Relaxed crystal structures

Lu3Ir2Ge3 (Cmcm), relaxed in PBE:
{"group": "Cmcm", "cell": {"a": 4.291, "b": 10.284, "c": 14.078}, "sites": [["Lu", "4c", 0, 0.1436, 0.25], ["Lu", "8f", 0, 0.4165, 0.1107], ["Ir", "8f", 0, 0.2997, 0.6032], ["Ge", "4c", 0, 0.8486, 0.25], ["Ge", "8f", 0, 0.1227, 0.035]]}

Hf3Ni2Si3 (Cmcm), relaxed in PBE:
{"group": "Cmcm", "cell": {"a": 3.849, "b": 9.868, "c": 12.928}, "sites": [["Hf", "4c", 0, 0.1341, 0.25], ["Hf", "8f", 0, 0.4272, 0.118], ["Ni", "8f", 0, 0.2812, 0.5885], ["Si", "4c", 0, 0.8395, 0.25], ["Si", "8f", 0, 0.1114, 0.0406]]}

Hf3Co2Si3 (Cmcm), relaxed in PBE:
{"group": "Cmcm", "cell": {"a": 3.825, "b": 9.959, "c": 12.789}, "sites": [["Hf", "4c", 0, 0.1356, 0.25], ["Hf", "8f", 0, 0.4251, 0.1168], ["Co", "8f", 0, 0.2794, 0.5813], ["Si", "4c", 0, 0.8353, 0.25], ["Si", "8f", 0, 0.1101, 0.0419]]}

Hf3Ir2Si3 (Cmcm), relaxed in PBE:
{"group": "Cmcm", "cell": {"a": 3.949, "b": 10.316, "c": 12.922}, "sites": [["Hf", "4c", 0, 0.1411, 0.25], ["Hf", "8f", 0, 0.4302, 0.1191], ["Ir", "8f", 0, 0.2784, 0.5841], ["Si", "4c", 0, 0.8451, 0.25], ["Si", "8f", 0, 0.1017, 0.0423]]}

Ti3Co2Si3 (Cmcm), relaxed in PBE:
{"group": "Cmcm", "cell": {"a": 3.69, "b": 9.683, "c": 12.238}, "sites": [["Ti", "4c", 0, 0.1425, 0.25], ["Ti", "8f", 0, 0.4277, 0.1152], ["Co", "8f", 0, 0.2757, 0.5837], ["Si", "4c", 0, 0.8454, 0.25], ["Si", "8f", 0, 0.1074, 0.0449]]}

Hf2TaCo2Si3 (Cmcm), relaxed in PBE:
{"group": "Cmcm", "cell": {"a": 3.822, "b": 9.784, "c": 12.607}, "sites": [["Ta", "4c", 0, 0.1334, 0.25], ["Hf", "8f", 0, 0.4253, 0.1191], ["Co", "8f", 0, 0.281, 0.5806], ["Si", "4c", 0, 0.8261, 0.25], ["Si", "8f", 0, 0.1104, 0.0442]]}

HfTa2Co2Si3 (Cmcm), relaxed in PBE:
{"group": "Cmcm", "cell": {"a": 3.679, "b": 9.916, "c": 12.523}, "sites": [["Hf", "4c", 0, 0.1368, 0.25], ["Ta", "8f", 0, 0.4342, 0.1172], ["Co", "8f", 0, 0.2767, 0.5856], ["Si", "4c", 0, 0.8444, 0.25], ["Si", "8f", 0, 0.1097, 0.0388]]}

TiTa2Co2Si3 (Cmcm), relaxed in PBE:
{"group": "Cmcm", "cell": {"a": 3.7, "b": 9.732, "c": 12.272}, "sites": [["Ti", "4c", 0, 0.1335, 0.25], ["Ta", "8f", 0, 0.4321, 0.1192], ["Co", "8f", 0, 0.2776, 0.5844], ["Si", "4c", 0, 0.8359, 0.25], ["Si", "8f", 0, 0.1093, 0.0435]]}

Ti2TaCo2Si3 (Cmcm), relaxed in PBE:
{"group": "Cmcm", "cell": {"a": 3.677, "b": 9.67, "c": 12.309}, "sites": [["Ta", "4c", 0, 0.1385, 0.25], ["Ti", "8f", 0, 0.4304, 0.1183], ["Co", "8f", 0, 0.2772, 0.5842], ["Si", "4c", 0, 0.8431, 0.25], ["Si", "8f", 0, 0.1082, 0.0418]]}

Ta3Ru2Si3 (Cmcm), relaxed in PBE:
{"group": "Cmcm", "cell": {"a": 3.838, "b": 10.066, "c": 12.526}, "sites": [["Ta", "4c", 0, 0.1359, 0.25], ["Ta", "8f", 0, 0.4348, 0.1214], ["Ru", "8f", 0, 0.2788, 0.5841], ["Si", "4c", 0, 0.8437, 0.25], ["Si", "8f", 0, 0.1027, 0.0431]]}

TaNb2Co2Si3 (Cmcm), relaxed in PBE:
{"group": "Cmcm", "cell": {"a": 3.662, "b": 9.817, "c": 12.405}, "sites": [["Ta", "4c", 0, 0.1357, 0.25], ["Nb", "8f", 0, 0.437, 0.1187], ["Co", "8f", 0, 0.2769, 0.5879], ["Si", "4c", 0, 0.8411, 0.25], ["Si", "8f", 0, 0.1111, 0.0395]]}

Nb3Co2Si3 (Cmcm), relaxed in PBE:
{"group": "Cmcm", "cell": {"a": 3.676, "b": 9.816, "c": 12.407}, "sites": [["Nb", "4c", 0, 0.1352, 0.25], ["Nb", "8f", 0, 0.435, 0.118], ["Co", "8f", 0, 0.2768, 0.5856], ["Si", "4c", 0, 0.8392, 0.25], ["Si", "8f", 0, 0.1103, 0.0408]]}

HfTa2Ni2Si3 (Cmcm), relaxed in PBE:
{"group": "Cmcm", "cell": {"a": 3.657, "b": 9.946, "c": 12.687}, "sites": [["Hf", "4c", 0, 0.1347, 0.25], ["Ta", "8f", 0, 0.4407, 0.1181], ["Ni", "8f", 0, 0.2744, 0.5918], ["Si", "4c", 0, 0.8492, 0.25], ["Si", "8f", 0, 0.1109, 0.0367]]}
